Relaxed point defects in AsBrZn2 (I-42d)

Each is one defect in a periodic cell, named by the atoms that it adds and removes. Nearby atoms may have rearranged, and its site needn't be the most stable one. Unless it was free, the lattice is the bulk crystal's, which may come from another functional.

Li in place of one Zn atom (As12Br12LiZn23, charge +1), relaxed in r2SCAN+rVV10:
48
Lattice="2.8782 -8.6346 -5.9021 2.8782 8.6346 -5.9021 8.6346 -2.8782 5.9021" pbc="T T T"
As 5.613 2.316 -9.366
As 5.709 -2.841 -8.896
Br 8.749 -0.178 -8.664
Zn 4.244 -3.913 -7.415
Zn 4.341 1.524 -7.447
Zn 7.138 -1.855 -7.321
Br 5.881 -5.602 -6.104
Br 11.375 -0.042 -5.955
As 3.012 2.905 -6.027
As 8.454 2.863 -6.005
As 8.667 -2.93 -5.91
Br 5.66 -0.104 -5.853
As 2.791 -8.045 -5.395
Li 5.136 -7.228 -4.455
Zn 7.376 1.38 -4.51
Zn 4.012 4.409 -4.496
Zn 7.521 -4.331 -4.429
Zn 9.63 -1.444 -4.399
Zn 13.205 -4.134 -4.286
Zn 3.784 -1.587 -4.19
Br 5.624 -3.02 -2.99
As 8.54 0.036 -2.954
Br 5.78 2.953 -3.004
As 8.567 -5.797 -2.922
Br 11.341 -2.935 -2.882
As 2.78 0.083 -2.836
Zn 4.516 -5.234 -2.136
Zn 10.173 1.109 -1.635
Zn 4.445 1.228 -1.58
Zn 10.158 -10.25 -1.448
Zn 7.154 -6.952 -1.429
Zn 9.939 -4.667 -1.385
Zn 7.207 -1.076 -1.372
Zn 7.32 4.626 -1.43
Zn 1.73 -0.512 -0.803
As 11.436 -5.794 0.046
Br 8.618 -2.846 0.009
As 5.725 0.06 0.044
Br 8.752 2.95 0.042
Br 2.79 -2.625 0.131
Zn 10.234 -7.348 1.344
Zn 6.854 -4.356 1.339
Zn 10.487 -1.34 1.438
Zn 6.932 1.515 1.465
Zn 4.732 -1.471 1.564
Br 8.629 -5.892 2.778
Br 8.648 0.062 2.921
As 5.946 -2.934 2.998

Li in place of one Zn atom (As32Br32LiZn63, charge -1), relaxed in r2SCAN+rVV10:
128
Lattice="11.5128 11.5128 0 -11.5128 11.5128 0 0 11.5128 11.8042" pbc="T T T"
As -0.013 5.732 0.009
Br -8.631 8.638 0
As -0.007 11.511 0
As 5.765 11.522 0.005
Br -2.88 14.389 0
Br 2.874 14.385 -0.001
As -5.733 17.301 0.012
As -0.001 17.287 0.002
As -11.408 11.707 0.109
Zn -1.043 21.687 1.433
Zn -1.047 4.247 1.528
Zn -4.596 7.155 1.474
Zn 1.142 7.174 1.469
Zn -6.873 10.052 1.473
Zn -1.133 10.068 1.48
Zn 4.633 10.078 1.477
Li -9.772 12.955 1.472
Zn -4.642 12.959 1.469
Zn 1.133 12.956 1.469
Zn 6.938 12.966 1.46
Zn -1.135 15.846 1.476
Zn 4.631 15.84 1.475
Zn -6.877 15.868 1.488
Zn 1.142 18.747 1.461
Zn -4.594 18.762 1.461
As -11.406 14.211 2.829
Br 2.876 5.751 2.946
As -5.732 8.605 2.936
As 0.003 8.619 2.944
Br -2.881 11.503 2.947
Br 2.871 11.509 2.947
Br 8.619 11.526 2.95
As -0.004 14.394 2.945
As 5.765 14.388 2.938
Br -2.879 17.267 2.948
Br 2.872 17.265 2.948
As -0.011 20.18 2.931
As -5.771 14.392 2.958
Br 8.647 17.251 2.955
As -5.75 20.158 2.964
Br 2.994 22.936 3.058
Zn -1.443 7.481 4.415
Zn -4.318 9.761 4.417
Zn 1.434 9.76 4.425
Zn -1.437 13.258 4.427
Zn 4.327 13.268 4.421
Zn -10.195 15.438 4.405
Zn -4.319 15.522 4.424
Zn 1.436 15.532 4.421
Zn 7.197 15.536 4.416
Zn -7.206 18.995 4.404
Zn -1.443 19.044 4.409
Zn 4.322 19.021 4.422
Zn -4.29 21.331 4.398
Zn 1.422 21.288 4.435
Zn -1.399 24.912 4.394
Zn -7.198 13.243 4.452
As -2.88 8.625 5.889
Br -0.002 11.502 5.886
Br 5.754 11.519 5.905
As -8.657 14.413 5.89
As -2.874 14.396 5.9
As 2.878 14.392 5.893
As 8.63 14.406 5.905
Br -5.753 17.262 5.899
Br 0.001 17.274 5.885
Br 5.755 17.266 5.906
Br 11.501 17.277 5.919
As -8.632 20.137 5.894
As 2.873 20.143 5.897
As -2.883 20.164 5.896
Br 0.012 23.022 5.929
Br 5.769 23.014 5.916
Zn -1.746 10.06 7.363
Zn -4.002 12.959 7.383
Zn 1.755 12.962 7.387
Zn -7.517 15.834 7.374
Zn -1.725 15.829 7.379
Zn 4.004 15.839 7.371
Zn -9.785 18.713 7.378
Zn -4.006 18.718 7.377
Zn 1.747 18.713 7.379
Zn 7.499 18.713 7.38
Zn -7.518 21.594 7.37
Zn -1.717 21.607 7.351
Zn 4.004 21.585 7.372
Zn -4.006 24.469 7.375
Zn 1.754 24.469 7.373
Zn -1.75 27.362 7.376
Br 0.004 14.392 8.816
Br 5.766 14.392 8.837
As -2.883 17.261 8.848
Br -5.756 20.147 8.848
Br 5.753 20.143 8.844
Br 11.497 20.128 8.829
As -2.872 23.02 8.844
As 8.634 23.009 8.84
Br 5.754 25.888 8.843
As 2.854 11.495 8.86
As -8.634 17.28 8.856
As 2.874 17.275 8.853
As 8.633 17.277 8.862
Br 0 20.138 8.86
As 2.878 23.027 8.854
Br -0.005 25.902 8.864
Zn -1.395 12.517 10.343
Zn -4.285 16.094 10.348
Zn 1.424 16.133 10.317
Zn -7.204 18.425 10.34
Zn -1.44 18.384 10.331
Zn 4.323 18.399 10.328
Zn -4.316 21.899 10.326
Zn 1.436 21.893 10.328
Zn 7.197 21.89 10.332
Zn -10.192 21.984 10.349
Zn -7.203 24.174 10.305
Zn -1.441 24.162 10.322
Zn 4.324 24.154 10.328
Zn -4.321 27.658 10.333
Zn 1.433 27.66 10.327
Zn -1.445 29.943 10.333
Br 2.997 14.481 11.697
As -5.75 17.261 11.783
Br -2.875 20.14 11.8
Br 2.876 20.144 11.801
Br 8.648 20.161 11.792
As -5.768 23.027 11.793
Br 8.625 25.889 11.792

Li in place of one Zn atom (As32Br32LiZn63, atomic moments summing to 0.6 μB), relaxed in r2SCAN+rVV10:
128
Lattice="11.5128 11.5128 0 -11.5128 11.5128 0 0 11.5128 11.8042" pbc="T T T"
As -0.027 5.737 -0.001
As -5.766 11.516 -0.001
As -0.013 11.502 0.006
Br -2.879 14.381 -0.001
Br 2.867 14.382 -0.001
As -5.703 17.32 0
Br -2.837 20.199 0.038
Br 2.835 20.207 0.033
As -0.049 0.333 0.282
Zn -1.134 4.21 1.411
Zn -4.589 7.148 1.459
Zn 1.102 7.189 1.468
Zn -6.832 10.03 1.483
Zn -1.147 10.071 1.491
Zn 4.588 10.068 1.478
Li -9.553 12.948 1.48
Zn -4.623 12.958 1.472
Zn 1.124 12.955 1.469
Zn 6.814 12.968 1.463
Zn -1.147 15.845 1.478
Zn -6.834 15.879 1.475
Zn 4.584 15.856 1.495
Zn 1.1 18.73 1.466
Zn -4.591 18.771 1.482
Zn -1.14 21.711 1.574
As -0.035 25.566 2.668
Br -2.847 5.696 2.916
Br 2.833 5.691 2.921
As -0.006 14.4 2.946
As -5.701 8.584 2.951
As -0.017 8.623 2.957
As 5.7 8.623 2.968
Br -2.885 11.513 2.953
Br 2.86 11.513 2.958
Br 8.514 11.492 2.992
As -5.765 14.388 2.955
As 5.718 14.406 2.965
Br -2.889 17.274 2.959
Br 2.849 17.284 2.958
As -0.023 20.166 2.955
Br 3.025 22.895 3.084
Zn -10.043 15.234 4.127
Zn -4.283 9.755 4.421
Zn 1.425 9.778 4.419
Zn -1.437 13.265 4.43
Zn 4.291 13.259 4.446
Zn -4.319 15.517 4.426
Zn 1.423 15.541 4.43
Zn 7.204 15.519 4.412
Zn -7.244 18.995 4.448
Zn -1.473 19.031 4.422
Zn 4.33 19.013 4.422
Zn -1.445 24.744 4.366
Zn -1.415 7.464 4.461
Zn -7.13 13.208 4.48
Zn 1.43 21.245 4.454
Zn -4.403 21.291 4.462
Br -11.5 17.203 5.825
As 2.825 25.857 5.845
As -2.854 8.634 5.914
As 2.823 8.622 5.92
Br 0 11.518 5.908
As -2.88 14.391 5.908
As 2.85 14.398 5.917
Br -5.792 17.253 5.899
Br -0.015 17.282 5.909
Br 5.768 17.253 5.895
As 2.893 20.13 5.91
As -2.922 20.151 5.898
Br -0.02 22.989 5.897
Br 5.801 23.003 5.932
As -2.841 25.904 5.869
Br 5.696 11.511 5.952
Zn -7.607 15.868 7.29
Zn -3.975 24.458 7.345
Zn -1.705 27.389 7.313
Zn -1.714 10.057 7.411
Zn -3.987 12.977 7.431
Zn 1.709 12.983 7.415
Zn 4.015 15.844 7.364
Zn -1.765 15.859 7.367
Zn -9.879 18.718 7.388
Zn -4.041 18.719 7.386
Zn 1.745 18.712 7.387
Zn 7.506 18.717 7.383
Zn -7.598 21.557 7.447
Zn -1.761 21.567 7.376
Zn 4.011 21.587 7.379
Zn 1.701 24.44 7.359
Br 5.799 14.406 8.825
Br -0.019 20.118 8.847
As -2.875 23.02 8.849
As 2.849 23.017 8.842
Br -0.007 25.889 8.849
Br 5.693 25.898 8.811
As -2.848 28.784 8.834
As 2.825 28.793 8.835
Br -0.006 8.686 8.901
As -2.839 11.517 8.887
As 2.829 11.547 8.912
Br -0.021 14.413 8.864
As -2.923 17.267 8.857
As 2.899 17.285 8.851
Br -5.795 20.156 8.861
Br 5.77 20.161 8.854
Zn -4.398 16.139 10.305
Zn 1.435 16.177 10.31
Zn -7.242 18.426 10.302
Zn -1.475 18.387 10.335
Zn 4.336 18.417 10.332
Zn -4.318 21.905 10.333
Zn 1.42 21.879 10.327
Zn -7.126 24.208 10.269
Zn -1.437 24.157 10.325
Zn 4.289 24.162 10.309
Zn 1.426 27.643 10.339
Zn -4.276 27.673 10.333
Zn -1.412 29.962 10.289
Zn -1.448 12.691 10.389
Zn 7.213 21.908 10.355
Zn -10.04 22.196 10.639
Br 3.021 14.502 11.673
Br -2.887 20.131 11.796
Br 2.855 20.126 11.803
As 5.716 23.016 11.793
Br 8.524 25.923 11.77
As -0.021 28.792 11.798
As 5.694 28.798 11.792
